Relaxed structures: R-3m Tl2O(0001) on P6322 BaAl2O4(0001)

9 cells of Tl2O(0001) on 4 of BaAl2O4(0001), with [11-20] along [11-20]; the film is strained by −1.6% and −1.6% in the plane and +1.8% along its normal. The learned potential PET-MAD placed the film on the substrate, for up to three pairs of terminations. DFT then relaxed up to 6 Å on each side of the interface, with the rest of the substrate held and the rest of the film rigid, and the same atoms of each slab alone.

The interface (40 Al, 20 Ba, 116 O and 72 Tl atoms), relaxed in r2SCAN+rVV10:
248
Lattice="10.3668 0 0 -5.1834 8.9779 0 0 0 60.48" pbc="T T F"
O 2.599 1.495 7.469
O 7.783 1.495 7.469
O 0.008 5.984 7.469
O 5.191 5.984 7.469
Ba 5.179 -0.001 7.728
Ba 10.362 -0.001 7.728
Ba 2.587 4.488 7.728
Ba 7.77 4.488 7.728
Al 2.592 1.497 9.198
Al 7.775 1.497 9.198
Al 0 5.986 9.198
Al 5.183 5.986 9.198
O 3.359 0.008 9.783
O 8.542 0.008 9.783
O 0.914 1.577 9.774
O 6.098 1.577 9.774
O 3.496 2.909 9.78
O 8.68 2.909 9.78
O 0.767 4.497 9.783
O 5.95 4.497 9.783
O -1.678 6.066 9.774
O 3.506 6.066 9.774
O 0.904 7.398 9.78
O 6.088 7.398 9.78
Al -0.001 2.993 10.258
Al 5.182 2.993 10.258
Al -2.593 7.482 10.258
Al 2.591 7.482 10.258
Ba -0.001 0.001 11.998
Ba 5.183 0.001 11.998
O 0 2.989 11.998
O 5.184 2.989 11.998
Ba -2.593 4.49 11.998
Ba 2.591 4.49 11.998
O -2.591 7.478 11.998
O 2.592 7.478 11.998
Al 0 2.993 13.739
Al 5.183 2.993 13.739
Al -2.592 7.482 13.739
Al 2.592 7.482 13.739
O 1.823 0 14.217
O 7.006 0 14.217
O -0.911 1.579 14.217
O 4.272 1.579 14.217
O 1.68 2.91 14.217
O 6.864 2.91 14.217
O -0.769 4.489 14.217
O 4.415 4.489 14.217
O -3.503 6.068 14.217
O 1.68 6.068 14.217
O -0.911 7.399 14.217
O 4.272 7.399 14.217
Al 2.592 1.496 14.694
Al 7.775 1.496 14.694
Al 0 5.985 14.694
Al 5.183 5.985 14.694
Ba 0 0 16.433
Ba 5.183 0 16.433
O 2.592 1.496 16.433
O 7.775 1.496 16.433
Ba -2.592 4.489 16.433
Ba 2.592 4.489 16.433
O 0 5.985 16.433
O 5.183 5.985 16.433
Al 2.592 1.496 18.172
Al 7.775 1.496 18.172
Al 0 5.985 18.172
Al 5.183 5.985 18.172
O 3.361 0 18.65
O 8.544 0 18.65
O 0.911 1.579 18.65
O 6.095 1.579 18.65
O -1.68 2.91 18.65
O 3.503 2.91 18.65
O 0.769 4.489 18.65
O 5.952 4.489 18.65
O -1.68 6.068 18.65
O 3.503 6.068 18.65
O -4.272 7.399 18.65
O 0.911 7.399 18.65
Al 0 2.993 19.127
Al 5.183 2.993 19.127
Al -2.592 7.482 19.127
Al 2.592 7.482 19.127
Ba 0 0 20.867
Ba 5.183 0 20.867
O 0 2.993 20.867
O 5.183 2.993 20.867
Ba -2.592 4.489 20.867
Ba 2.592 4.489 20.867
O -2.592 7.482 20.867
O 2.592 7.482 20.867
Al 0 2.993 22.606
Al 5.183 2.993 22.606
Al -2.592 7.482 22.606
Al 2.592 7.482 22.606
O 1.823 0 23.083
O 7.006 0 23.083
O -0.911 1.579 23.083
O 4.272 1.579 23.083
O 1.68 2.91 23.083
O 6.864 2.91 23.083
O -0.769 4.489 23.083
O 4.415 4.489 23.083
O -3.503 6.068 23.083
O 1.68 6.068 23.083
O -0.911 7.399 23.083
O 4.272 7.399 23.083
Al 2.589 1.493 23.556
Al 7.775 1.496 23.581
Al -0.001 5.989 23.554
Al 5.187 5.984 23.557
Ba -0.008 0.02 25.315
Ba 5.187 0.007 25.318
O 2.554 1.445 25.29
O 7.779 1.492 25.341
Ba 2.582 4.503 25.301
Ba 7.763 4.49 25.315
O -0.003 6.034 25.286
O 5.246 5.962 25.29
Al 2.594 1.499 27.028
Al -0.021 5.996 27.024
Al 5.181 6.018 27.028
Al 7.768 1.512 27.105
O 3.517 2.92 27.384
O 0.741 4.493 27.417
O -1.715 6.085 27.424
O 3.488 6.125 27.375
O -4.269 7.442 27.446
O 3.368 0.003 27.479
O 0.932 1.597 27.512
O 0.877 7.395 27.516
O 6.102 1.686 27.574
O -1.63 2.874 27.585
O 5.927 4.545 27.556
O 3.264 8.976 27.619
Al -2.599 7.499 27.689
Al 0.047 3.006 27.842
Al 5.145 3.067 27.833
Al 2.541 7.452 27.841
Tl 5.942 0.505 30.438
Tl 9.477 0.514 30.443
Tl 7.705 3.565 30.434
Tl 2.502 0.531 30.637
Tl 0.752 3.478 30.633
Tl 4.313 3.496 30.632
Tl -0.932 6.54 30.63
Tl 5.993 6.497 30.634
Tl 2.521 6.573 30.623
O 2.523 4.524 31.806
O 7.708 1.524 31.972
O 4.202 1.585 32.128
O -0.853 4.539 32.097
O 4.224 7.441 32.116
O 0.868 1.617 32.214
O 5.877 4.539 32.203
O 0.836 7.406 32.174
O -2.661 7.514 32.217
Tl -0.987 2.512 33.593
Tl 6.021 2.493 33.6
Tl -2.656 5.489 33.65
Tl -0.907 8.528 33.649
Tl 2.526 8.563 33.587
Tl 2.547 2.564 33.686
Tl 0.808 5.487 33.669
Tl 4.21 5.522 33.679
Tl -4.419 8.524 33.651
Tl 0.794 1.533 37.014
Tl 4.25 1.533 37.014
Tl 7.705 1.533 37.014
Tl -0.934 4.525 37.014
Tl 2.522 4.525 37.014
Tl 5.978 4.525 37.014
Tl -2.661 7.518 37.014
Tl 0.794 7.518 37.014
Tl 4.25 7.518 37.014
O -0.933 2.53 38.551
O 2.522 2.53 38.551
O 5.978 2.53 38.551
O -2.661 5.523 38.551
O 0.795 5.523 38.551
O 4.25 5.523 38.551
O -4.389 8.515 38.551
O -0.933 8.515 38.551
O 2.522 8.515 38.551
Tl 2.522 0.535 40.082
Tl 5.978 0.535 40.082
Tl 9.433 0.535 40.082
Tl 0.794 3.528 40.082
Tl 4.25 3.528 40.082
Tl 7.706 3.528 40.082
Tl -0.933 6.52 40.082
Tl 2.522 6.52 40.082
Tl 5.978 6.52 40.082
Tl 0.793 1.541 43.492
Tl 4.248 1.541 43.492
Tl 7.704 1.541 43.492
Tl -0.935 4.533 43.492
Tl 2.52 4.533 43.492
Tl 5.976 4.533 43.492
Tl -2.663 7.526 43.492
Tl 0.793 7.526 43.492
Tl 4.248 7.526 43.492
O -0.935 2.538 45.022
O 2.521 2.538 45.022
O 5.976 2.538 45.022
O -2.663 5.531 45.022
O 0.793 5.531 45.022
O 4.249 5.531 45.022
O -4.39 8.523 45.022
O -0.935 8.523 45.022
O 2.521 8.523 45.022
Tl 2.521 0.543 46.56
Tl 5.976 0.543 46.56
Tl 9.432 0.543 46.56
Tl 0.793 3.536 46.56
Tl 4.248 3.536 46.56
Tl 7.704 3.536 46.56
Tl -0.935 6.528 46.56
Tl 2.521 6.528 46.56
Tl 5.976 6.528 46.56
Tl -0.933 2.537 49.943
Tl 2.522 2.537 49.943
Tl 5.978 2.537 49.943
Tl -2.661 5.529 49.943
Tl 0.795 5.529 49.943
Tl 4.25 5.529 49.943
Tl -4.389 8.522 49.943
Tl -0.933 8.522 49.943
Tl 2.522 8.522 49.943
O 2.517 0.536 51.478
O 5.973 0.536 51.478
O 9.428 0.536 51.478
O 0.789 3.529 51.478
O 4.245 3.529 51.478
O 7.7 3.529 51.478
O -0.939 6.521 51.478
O 2.517 6.521 51.478
O 5.973 6.521 51.478
Tl 0.793 1.535 53.004
Tl 4.249 1.535 53.004
Tl 7.705 1.535 53.004
Tl -0.934 4.528 53.004
Tl 2.521 4.528 53.004
Tl 5.977 4.528 53.004
Tl -2.662 7.521 53.004
Tl 0.793 7.521 53.004
Tl 4.249 7.521 53.004

The strained slab of R-3m Tl2O(0001) alone (36 O and 72 Tl atoms), relaxed in r2SCAN+rVV10:
108
Lattice="10.3668 0 0 -5.1834 8.9779 0 0 0 35.84" pbc="T T F"
Tl 2.501 0.54 6.713
Tl 5.957 0.54 6.713
Tl 9.412 0.54 6.713
Tl 0.773 3.532 6.713
Tl 4.229 3.532 6.713
Tl 7.685 3.532 6.713
Tl -0.955 6.525 6.713
Tl 2.501 6.525 6.713
Tl 5.957 6.525 6.713
O 0.77 1.537 8.239
O 4.225 1.537 8.239
O 7.681 1.537 8.239
O -0.958 4.53 8.239
O 2.498 4.53 8.239
O 5.953 4.53 8.239
O -2.686 7.523 8.239
O 0.77 7.523 8.239
O 4.226 7.523 8.239
Tl -0.952 2.535 9.775
Tl 2.504 2.535 9.775
Tl 5.96 2.535 9.775
Tl -2.68 5.528 9.775
Tl 0.776 5.528 9.775
Tl 4.232 5.528 9.775
Tl -4.407 8.521 9.775
Tl -0.952 8.521 9.775
Tl 2.504 8.521 9.775
Tl 0.781 1.537 13.137
Tl 4.237 1.537 13.137
Tl 7.692 1.537 13.137
Tl -0.947 4.53 13.137
Tl 2.509 4.53 13.137
Tl 5.964 4.53 13.137
Tl -2.675 7.523 13.137
Tl 0.781 7.523 13.137
Tl 4.237 7.523 13.137
O -0.946 2.535 14.674
O 2.509 2.535 14.674
O 5.965 2.535 14.674
O -2.674 5.527 14.674
O 0.781 5.527 14.674
O 4.237 5.527 14.674
O -4.402 8.52 14.674
O -0.946 8.52 14.674
O 2.509 8.52 14.674
Tl 2.509 0.54 16.205
Tl 5.965 0.54 16.205
Tl 9.42 0.54 16.205
Tl 0.781 3.532 16.205
Tl 4.237 3.532 16.205
Tl 7.692 3.532 16.205
Tl -0.947 6.525 16.205
Tl 2.509 6.525 16.205
Tl 5.965 6.525 16.205
Tl 0.779 1.545 19.615
Tl 4.235 1.545 19.615
Tl 7.691 1.545 19.615
Tl -0.948 4.538 19.615
Tl 2.507 4.538 19.615
Tl 5.963 4.538 19.615
Tl -2.676 7.531 19.615
Tl 0.779 7.531 19.615
Tl 4.235 7.531 19.615
O -0.948 2.543 21.145
O 2.508 2.543 21.145
O 5.963 2.543 21.145
O -2.676 5.535 21.145
O 0.78 5.535 21.145
O 4.235 5.535 21.145
O -4.404 8.528 21.145
O -0.948 8.528 21.145
O 2.508 8.528 21.145
Tl 2.508 0.548 22.683
Tl 5.963 0.548 22.683
Tl 9.419 0.548 22.683
Tl 0.78 3.54 22.683
Tl 4.235 3.54 22.683
Tl 7.691 3.54 22.683
Tl -0.948 6.533 22.683
Tl 2.507 6.533 22.683
Tl 5.963 6.533 22.683
Tl -0.946 2.541 26.066
Tl 2.509 2.541 26.066
Tl 5.965 2.541 26.066
Tl -2.674 5.534 26.066
Tl 0.781 5.534 26.066
Tl 4.237 5.534 26.066
Tl -4.402 8.527 26.066
Tl -0.946 8.527 26.066
Tl 2.509 8.527 26.066
O 2.504 0.541 27.601
O 5.959 0.541 27.601
O 9.415 0.541 27.601
O 0.776 3.533 27.601
O 4.231 3.533 27.601
O 7.687 3.533 27.601
O -0.952 6.526 27.601
O 2.504 6.526 27.601
O 5.959 6.526 27.601
Tl 0.78 1.54 29.127
Tl 4.236 1.54 29.127
Tl 7.691 1.54 29.127
Tl -0.948 4.532 29.127
Tl 2.508 4.532 29.127
Tl 5.964 4.532 29.127
Tl -2.675 7.525 29.127
Tl 0.78 7.525 29.127
Tl 4.236 7.525 29.127

The interface (40 Al, 20 Ba, 116 O and 72 Tl atoms), relaxed in r2SCAN+rVV10:
248
Lattice="10.3668 0 0 -5.1834 8.9779 0 0 0 60.48" pbc="T T F"
O 2.599 1.495 7.37
O 7.783 1.495 7.37
O 0.008 5.984 7.37
O 5.191 5.984 7.37
Ba 5.179 -0.001 7.629
Ba 10.362 -0.001 7.629
Ba 2.587 4.488 7.629
Ba 7.77 4.488 7.629
Al 2.592 1.497 9.099
Al 7.775 1.497 9.099
Al 0 5.986 9.099
Al 5.183 5.986 9.099
O 3.359 0.008 9.685
O 8.542 0.008 9.685
O 0.914 1.577 9.675
O 6.098 1.577 9.675
O 3.496 2.909 9.681
O 8.68 2.909 9.681
O 0.767 4.497 9.685
O 5.95 4.497 9.685
O -1.678 6.066 9.675
O 3.506 6.066 9.675
O 0.904 7.398 9.681
O 6.088 7.398 9.681
Al -0.001 2.993 10.159
Al 5.182 2.993 10.159
Al -2.593 7.482 10.159
Al 2.591 7.482 10.159
Ba -0.001 0.001 11.899
Ba 5.183 0.001 11.899
O 0 2.989 11.9
O 5.184 2.989 11.9
Ba -2.593 4.49 11.899
Ba 2.591 4.49 11.899
O -2.591 7.478 11.9
O 2.592 7.478 11.9
Al 0 2.993 13.64
Al 5.183 2.993 13.64
Al -2.592 7.482 13.64
Al 2.592 7.482 13.64
O 1.823 0 14.118
O 7.006 0 14.118
O -0.911 1.579 14.118
O 4.272 1.579 14.118
O 1.68 2.91 14.118
O 6.864 2.91 14.118
O -0.769 4.489 14.118
O 4.415 4.489 14.118
O -3.503 6.068 14.118
O 1.68 6.068 14.118
O -0.911 7.399 14.118
O 4.272 7.399 14.118
Al 2.592 1.496 14.595
Al 7.775 1.496 14.595
Al 0 5.985 14.595
Al 5.183 5.985 14.595
Ba 0 0 16.334
Ba 5.183 0 16.334
O 2.592 1.496 16.334
O 7.775 1.496 16.334
Ba -2.592 4.489 16.334
Ba 2.592 4.489 16.334
O 0 5.985 16.334
O 5.183 5.985 16.334
Al 2.592 1.496 18.073
Al 7.775 1.496 18.073
Al 0 5.985 18.073
Al 5.183 5.985 18.073
O 3.361 0 18.551
O 8.544 0 18.551
O 0.911 1.579 18.551
O 6.095 1.579 18.551
O -1.68 2.91 18.551
O 3.503 2.91 18.551
O 0.769 4.489 18.551
O 5.952 4.489 18.551
O -1.68 6.068 18.551
O 3.503 6.068 18.551
O -4.272 7.399 18.551
O 0.911 7.399 18.551
Al 0 2.993 19.028
Al 5.183 2.993 19.028
Al -2.592 7.482 19.028
Al 2.592 7.482 19.028
Ba 0 0 20.768
Ba 5.183 0 20.768
O 0 2.993 20.768
O 5.183 2.993 20.768
Ba -2.592 4.489 20.768
Ba 2.592 4.489 20.768
O -2.592 7.482 20.768
O 2.592 7.482 20.768
Al 0 2.993 22.507
Al 5.183 2.993 22.507
Al -2.592 7.482 22.507
Al 2.592 7.482 22.507
O 1.823 0 22.984
O 7.006 0 22.984
O -0.911 1.579 22.984
O 4.272 1.579 22.984
O 1.68 2.91 22.984
O 6.864 2.91 22.984
O -0.769 4.489 22.984
O 4.415 4.489 22.984
O -3.503 6.068 22.984
O 1.68 6.068 22.984
O -0.911 7.399 22.984
O 4.272 7.399 22.984
Al 5.181 5.985 23.444
Al 2.597 1.495 23.467
Al 7.772 1.497 23.468
Al 0 5.987 23.474
O 2.667 1.492 25.207
O 7.745 1.513 25.21
Ba 2.598 4.49 25.214
Ba 7.758 4.495 25.209
O -0.003 6.004 25.222
O 5.162 5.996 25.171
Ba 5.168 8.949 25.208
Ba -0.01 8.97 25.23
Al 5.174 5.978 26.904
Al 2.602 1.485 26.951
Al 7.736 1.479 26.957
Al -0.016 5.99 26.975
O 0.902 1.593 27.297
O 5.94 4.469 27.286
O 3.5 6.046 27.349
O 6.085 7.385 27.333
O 6.062 1.605 27.419
O 8.663 2.871 27.43
O 0.702 4.465 27.409
O -1.687 6.095 27.437
O -1.874 8.959 27.443
O 3.316 8.954 27.367
O 3.491 2.895 27.451
O 0.946 7.35 27.466
Al -0.031 2.959 27.614
Al 5.165 3.019 27.691
Al 2.622 7.449 27.731
Al -2.636 7.471 27.747
Tl -1.694 4.293 30.412
Tl 1.784 4.272 30.406
Tl 0.02 1.329 30.499
Tl 3.502 1.265 30.518
Tl 6.967 1.275 30.54
Tl 5.212 4.202 30.53
Tl -3.369 7.291 30.546
Tl 0.024 7.291 30.495
Tl 3.44 7.285 30.529
O 5.209 8.212 31.809
O 3.591 5.328 31.923
O 6.858 5.324 31.887
O 0.046 5.292 32.046
O 1.771 2.237 32.078
O 5.236 2.287 32.139
O 8.667 2.259 32.129
O 1.807 8.243 32.109
O -1.765 8.251 32.146
Tl 5.223 6.282 33.531
Tl 1.725 0.294 33.588
Tl 5.219 0.272 33.582
Tl 8.698 0.282 33.591
Tl 0.045 3.297 33.555
Tl 3.469 3.294 33.557
Tl 6.967 3.309 33.572
Tl -1.687 6.233 33.564
Tl 1.768 6.236 33.551
Tl 0.047 1.28 36.989
Tl 3.502 1.28 36.989
Tl 6.958 1.28 36.989
Tl -1.681 4.273 36.989
Tl 1.775 4.273 36.989
Tl 5.23 4.273 36.989
Tl -3.409 7.266 36.989
Tl 0.047 7.266 36.989
Tl 3.503 7.266 36.989
O 1.775 2.278 38.52
O 5.231 2.278 38.52
O 8.686 2.278 38.52
O 0.047 5.27 38.52
O 3.503 5.27 38.52
O 6.958 5.27 38.52
O -1.681 8.263 38.52
O 1.775 8.263 38.52
O 5.231 8.263 38.52
Tl 1.775 0.283 40.058
Tl 5.231 0.283 40.058
Tl 8.686 0.283 40.058
Tl 0.047 3.275 40.058
Tl 3.503 3.275 40.058
Tl 6.958 3.275 40.058
Tl -1.681 6.268 40.058
Tl 1.775 6.268 40.058
Tl 5.231 6.268 40.058
Tl 1.776 2.27 43.473
Tl 5.232 2.27 43.473
Tl 8.688 2.27 43.473
Tl 0.048 5.263 43.473
Tl 3.504 5.263 43.473
Tl 6.96 5.263 43.473
Tl -1.679 8.255 43.473
Tl 1.776 8.255 43.473
Tl 5.232 8.255 43.473
O 1.777 0.275 45.009
O 5.232 0.275 45.009
O 8.688 0.275 45.009
O 0.049 3.267 45.009
O 3.505 3.267 45.009
O 6.96 3.267 45.009
O -1.679 6.26 45.009
O 1.777 6.26 45.009
O 5.232 6.26 45.009
Tl 0.049 1.272 46.541
Tl 3.504 1.272 46.541
Tl 6.96 1.272 46.541
Tl -1.679 4.265 46.541
Tl 1.776 4.265 46.541
Tl 5.232 4.265 46.541
Tl -3.407 7.258 46.541
Tl 0.049 7.258 46.541
Tl 3.504 7.258 46.541
Tl 1.778 2.274 50
Tl 5.234 2.274 50
Tl 8.69 2.274 50
Tl 0.051 5.267 50
Tl 3.506 5.267 50
Tl 6.962 5.267 50
Tl -1.677 8.259 50
Tl 1.778 8.259 50
Tl 5.234 8.259 50
O 1.774 0.276 51.539
O 5.229 0.276 51.539
O 8.685 0.276 51.539
O 0.046 3.268 51.539
O 3.502 3.268 51.539
O 6.957 3.268 51.539
O -1.682 6.261 51.539
O 1.774 6.261 51.539
O 5.229 6.261 51.539
Tl 0.051 1.274 53.064
Tl 3.506 1.274 53.064
Tl 6.962 1.274 53.064
Tl -1.677 4.267 53.064
Tl 1.779 4.267 53.064
Tl 5.234 4.267 53.064
Tl -3.405 7.259 53.064
Tl 0.051 7.259 53.064
Tl 3.506 7.259 53.064

The strained slab of R-3m Tl2O(0001) alone (36 O and 72 Tl atoms), relaxed in r2SCAN+rVV10:
108
Lattice="10.3668 0 0 -5.1834 8.9779 0 0 0 35.84" pbc="T T F"
Tl 0.039 1.294 6.62
Tl 3.495 1.294 6.62
Tl 6.951 1.294 6.62
Tl -1.688 4.287 6.62
Tl 1.767 4.287 6.62
Tl 5.223 4.287 6.62
Tl -3.416 7.279 6.62
Tl 0.039 7.279 6.62
Tl 3.495 7.279 6.62
O 1.766 2.292 8.156
O 5.222 2.291 8.156
O 8.678 2.292 8.156
O 0.039 5.284 8.156
O 3.494 5.284 8.156
O 6.949 5.284 8.156
O -1.689 8.278 8.156
O 1.766 8.277 8.156
O 5.222 8.277 8.156
Tl 1.766 0.297 9.684
Tl 5.222 0.298 9.683
Tl 8.677 0.298 9.683
Tl 0.038 3.29 9.684
Tl 3.494 3.29 9.684
Tl 6.95 3.29 9.683
Tl -1.689 6.283 9.683
Tl 1.766 6.283 9.683
Tl 5.222 6.283 9.683
Tl 0.048 1.298 13.144
Tl 3.504 1.298 13.144
Tl 6.959 1.298 13.144
Tl -1.68 4.29 13.144
Tl 1.776 4.29 13.144
Tl 5.231 4.29 13.144
Tl -3.408 7.283 13.144
Tl 0.048 7.283 13.144
Tl 3.504 7.283 13.144
O 1.776 2.295 14.675
O 5.232 2.295 14.675
O 8.687 2.295 14.675
O 0.048 5.288 14.675
O 3.504 5.288 14.675
O 6.96 5.288 14.675
O -1.679 8.28 14.675
O 1.776 8.28 14.675
O 5.232 8.28 14.675
Tl 1.776 0.3 16.212
Tl 5.232 0.3 16.212
Tl 8.687 0.3 16.212
Tl 0.048 3.293 16.212
Tl 3.504 3.293 16.212
Tl 6.96 3.293 16.212
Tl -1.68 6.285 16.212
Tl 1.776 6.285 16.212
Tl 5.232 6.285 16.212
Tl 1.777 2.287 19.627
Tl 5.233 2.287 19.627
Tl 8.689 2.287 19.627
Tl 0.05 5.28 19.627
Tl 3.505 5.28 19.627
Tl 6.961 5.28 19.627
Tl -1.678 8.273 19.627
Tl 1.777 8.273 19.627
Tl 5.233 8.273 19.627
O 1.778 0.292 21.164
O 5.233 0.292 21.164
O 8.689 0.292 21.164
O 0.05 3.285 21.164
O 3.506 3.285 21.164
O 6.961 3.285 21.164
O -1.678 6.277 21.164
O 1.778 6.277 21.164
O 5.233 6.277 21.164
Tl 0.05 1.29 22.695
Tl 3.505 1.29 22.695
Tl 6.961 1.29 22.695
Tl -1.678 4.282 22.695
Tl 1.778 4.282 22.695
Tl 5.233 4.282 22.695
Tl -3.406 7.275 22.695
Tl 0.05 7.275 22.695
Tl 3.505 7.275 22.695
Tl 1.78 2.292 26.155
Tl 5.235 2.292 26.155
Tl 8.691 2.292 26.155
Tl 0.052 5.284 26.155
Tl 3.507 5.284 26.155
Tl 6.963 5.284 26.155
Tl -1.676 8.277 26.155
Tl 1.78 8.277 26.155
Tl 5.235 8.277 26.155
O 1.775 0.293 27.694
O 5.231 0.293 27.694
O 8.686 0.293 27.694
O 0.047 3.286 27.694
O 3.503 3.286 27.694
O 6.958 3.286 27.694
O -1.681 6.278 27.694
O 1.775 6.278 27.694
O 5.231 6.278 27.694
Tl 0.052 1.292 29.219
Tl 3.508 1.292 29.219
Tl 6.963 1.292 29.219
Tl -1.676 4.284 29.219
Tl 1.78 4.284 29.219
Tl 5.235 4.284 29.219
Tl -3.404 7.277 29.219
Tl 0.052 7.277 29.219
Tl 3.508 7.277 29.219

The interface (40 Al, 20 Ba, 116 O and 72 Tl atoms), relaxed in r2SCAN+rVV10:
248
Lattice="10.3668 0 0 -5.1834 8.9779 0 0 0 60.48" pbc="T T F"
Al 2.585 1.495 7.329
Al 7.768 1.495 7.329
Al -0.007 5.984 7.329
Al 5.177 5.984 7.329
O 3.333 0.004 7.547
O 8.517 0.004 7.547
O 0.919 1.592 7.54
O 6.102 1.592 7.54
O 0.742 4.493 7.547
O 5.925 4.493 7.547
O -1.673 6.081 7.54
O 3.511 6.081 7.54
O 3.5 2.888 7.56
O 8.683 2.888 7.56
O 0.908 7.376 7.56
O 6.091 7.376 7.56
Al -0.005 2.991 7.98
Al 5.178 2.991 7.98
Al -2.597 7.48 7.98
Al 2.587 7.48 7.98
Ba 5.179 -0.001 9.714
Ba 10.362 -0.001 9.714
O 0.004 2.99 9.73
O 5.188 2.99 9.73
Ba 2.587 4.488 9.714
Ba 7.771 4.488 9.714
O -2.587 7.479 9.73
O 2.596 7.479 9.73
Al 0 2.993 11.468
Al 5.183 2.993 11.468
Al -2.592 7.482 11.468
Al 2.592 7.482 11.468
O 1.823 0 11.946
O 7.006 0 11.946
O -0.911 1.579 11.946
O 4.272 1.579 11.946
O 1.68 2.91 11.946
O 6.864 2.91 11.946
O -0.769 4.489 11.946
O 4.415 4.489 11.946
O -3.503 6.068 11.946
O 1.68 6.068 11.946
O -0.911 7.399 11.946
O 4.272 7.399 11.946
Al 2.592 1.496 12.423
Al 7.775 1.496 12.423
Al 0 5.985 12.423
Al 5.183 5.985 12.423
Ba 0 0 14.162
Ba 5.183 0 14.162
O 2.592 1.496 14.162
O 7.775 1.496 14.162
Ba -2.592 4.489 14.162
Ba 2.592 4.489 14.162
O 0 5.985 14.162
O 5.183 5.985 14.162
Al 2.592 1.496 15.902
Al 7.775 1.496 15.902
Al 0 5.985 15.902
Al 5.183 5.985 15.902
O 3.361 0 16.379
O 8.544 0 16.379
O 0.911 1.579 16.379
O 6.095 1.579 16.379
O -1.68 2.91 16.379
O 3.503 2.91 16.379
O 0.769 4.489 16.379
O 5.952 4.489 16.379
O -1.68 6.068 16.379
O 3.503 6.068 16.379
O -4.272 7.399 16.379
O 0.911 7.399 16.379
Al 0 2.993 16.856
Al 5.183 2.993 16.856
Al -2.592 7.482 16.856
Al 2.592 7.482 16.856
Ba 0 0 18.596
Ba 5.183 0 18.596
O 0 2.993 18.596
O 5.183 2.993 18.596
Ba -2.592 4.489 18.596
Ba 2.592 4.489 18.596
O -2.592 7.482 18.596
O 2.592 7.482 18.596
Al 0 2.993 20.335
Al 5.183 2.993 20.335
Al -2.592 7.482 20.335
Al 2.592 7.482 20.335
O 1.823 0 20.812
O 7.006 0 20.812
O -0.911 1.579 20.812
O 4.272 1.579 20.812
O 1.68 2.91 20.812
O 6.864 2.91 20.812
O -0.769 4.489 20.812
O 4.415 4.489 20.812
O -3.503 6.068 20.812
O 1.68 6.068 20.812
O -0.911 7.399 20.812
O 4.272 7.399 20.812
Al 2.592 1.496 21.29
Al 7.775 1.496 21.29
Al 0 5.985 21.29
Al 5.183 5.985 21.29
Ba 5.184 0.038 23.002
Ba 10.358 0.013 23.023
O 7.783 1.44 23.048
O 2.652 1.579 23.034
Ba -2.587 4.5 23.02
Ba 2.604 4.503 23.02
O -0.062 5.937 23.009
O 5.178 5.936 23.038
Al 0.004 6.023 24.727
Al 2.627 1.542 24.777
Al 7.768 1.511 24.802
Al 5.183 5.998 24.786
O 0.933 7.468 25.061
O 3.36 0.013 25.213
O 0.917 1.623 25.189
O -1.67 2.951 25.202
O 0.778 4.533 25.225
O -4.26 7.441 25.178
O 6.087 1.624 25.286
O -1.656 6.104 25.273
O 3.508 6.121 25.269
O 8.532 0.043 25.407
O 3.512 2.926 25.395
O 5.951 4.529 25.358
Al 0.005 3.032 25.755
Al -2.6 7.508 25.773
Al 2.541 7.493 25.805
Al 5.202 3.021 25.906
Ba 0.163 0.112 27.246
Ba -2.48 4.556 27.315
Ba 2.393 4.613 27.344
Ba -0.01 8.835 27.279
O 0.027 3.038 27.489
O 2.187 7.29 27.495
O -2.634 7.549 27.506
O 5.334 2.985 27.658
Tl 5.125 2.96 30.005
Tl 3.374 0.003 30.715
Tl 1.686 2.926 30.726
Tl 8.526 2.93 30.727
Tl -0.086 5.94 30.651
Tl 3.41 5.922 30.737
Tl 6.795 5.922 30.729
Tl 1.646 8.974 30.72
Tl 5.093 8.931 30.8
O -0.088 1.98 32.16
O -1.785 4.962 32.214
O 1.61 4.966 32.2
O -3.517 7.92 32.153
O -0.084 7.895 32.193
O 3.348 7.925 32.162
O 3.233 1.874 32.326
O 6.955 1.886 32.297
O 5.102 5.102 32.308
Tl 5.101 0.99 33.684
Tl -0.081 3.945 33.736
Tl 3.405 3.929 33.692
Tl 6.796 3.929 33.691
Tl -1.81 6.944 33.733
Tl 1.643 6.941 33.736
Tl 1.621 0.94 33.828
Tl 8.567 0.949 33.828
Tl 5.102 6.962 33.833
Tl -0.083 1.954 37.137
Tl 3.372 1.954 37.137
Tl 6.828 1.954 37.137
Tl -1.811 4.946 37.137
Tl 1.645 4.946 37.137
Tl 5.1 4.946 37.137
Tl -3.539 7.939 37.137
Tl -0.083 7.939 37.137
Tl 3.372 7.939 37.137
O 1.645 0.956 38.674
O 5.101 0.956 38.674
O 8.556 0.956 38.674
O -0.083 3.949 38.674
O 3.373 3.949 38.674
O 6.828 3.949 38.674
O -1.811 6.942 38.674
O 1.645 6.942 38.674
O 5.101 6.942 38.674
Tl 1.645 2.951 40.205
Tl 5.1 2.951 40.205
Tl 8.556 2.951 40.205
Tl -0.083 5.944 40.205
Tl 3.373 5.944 40.205
Tl 6.828 5.944 40.205
Tl -1.811 8.937 40.205
Tl 1.645 8.937 40.205
Tl 5.1 8.937 40.205
Tl -0.091 1.956 43.614
Tl 3.365 1.956 43.614
Tl 6.82 1.956 43.614
Tl -1.819 4.949 43.614
Tl 1.637 4.949 43.614
Tl 5.093 4.949 43.614
Tl -3.546 7.942 43.614
Tl -0.091 7.942 43.614
Tl 3.365 7.942 43.614
O 1.637 0.959 45.145
O 5.093 0.959 45.145
O 8.548 0.959 45.145
O -0.091 3.952 45.145
O 3.365 3.952 45.145
O 6.821 3.952 45.145
O -1.818 6.944 45.145
O 1.637 6.944 45.145
O 5.093 6.944 45.145
Tl 1.637 2.954 46.683
Tl 5.093 2.954 46.683
Tl 8.548 2.954 46.683
Tl -0.091 5.947 46.683
Tl 3.365 5.947 46.683
Tl 6.821 5.947 46.683
Tl -1.818 8.939 46.683
Tl 1.637 8.939 46.683
Tl 5.093 8.939 46.683
Tl 1.639 0.96 50.065
Tl 5.095 0.96 50.065
Tl 8.55 0.96 50.065
Tl -0.089 3.953 50.065
Tl 3.367 3.953 50.065
Tl 6.823 3.953 50.065
Tl -1.816 6.945 50.065
Tl 1.639 6.945 50.065
Tl 5.095 6.945 50.065
O 1.641 2.947 51.601
O 5.097 2.947 51.601
O 8.552 2.947 51.601
O -0.087 5.94 51.601
O 3.369 5.94 51.601
O 6.825 5.94 51.601
O -1.814 8.933 51.601
O 1.641 8.933 51.601
O 5.097 8.933 51.601
Tl -0.086 1.954 53.127
Tl 3.37 1.954 53.127
Tl 6.825 1.954 53.127
Tl -1.814 4.947 53.127
Tl 1.642 4.947 53.127
Tl 5.098 4.947 53.127
Tl -3.541 7.939 53.127
Tl -0.086 7.939 53.127
Tl 3.37 7.939 53.127
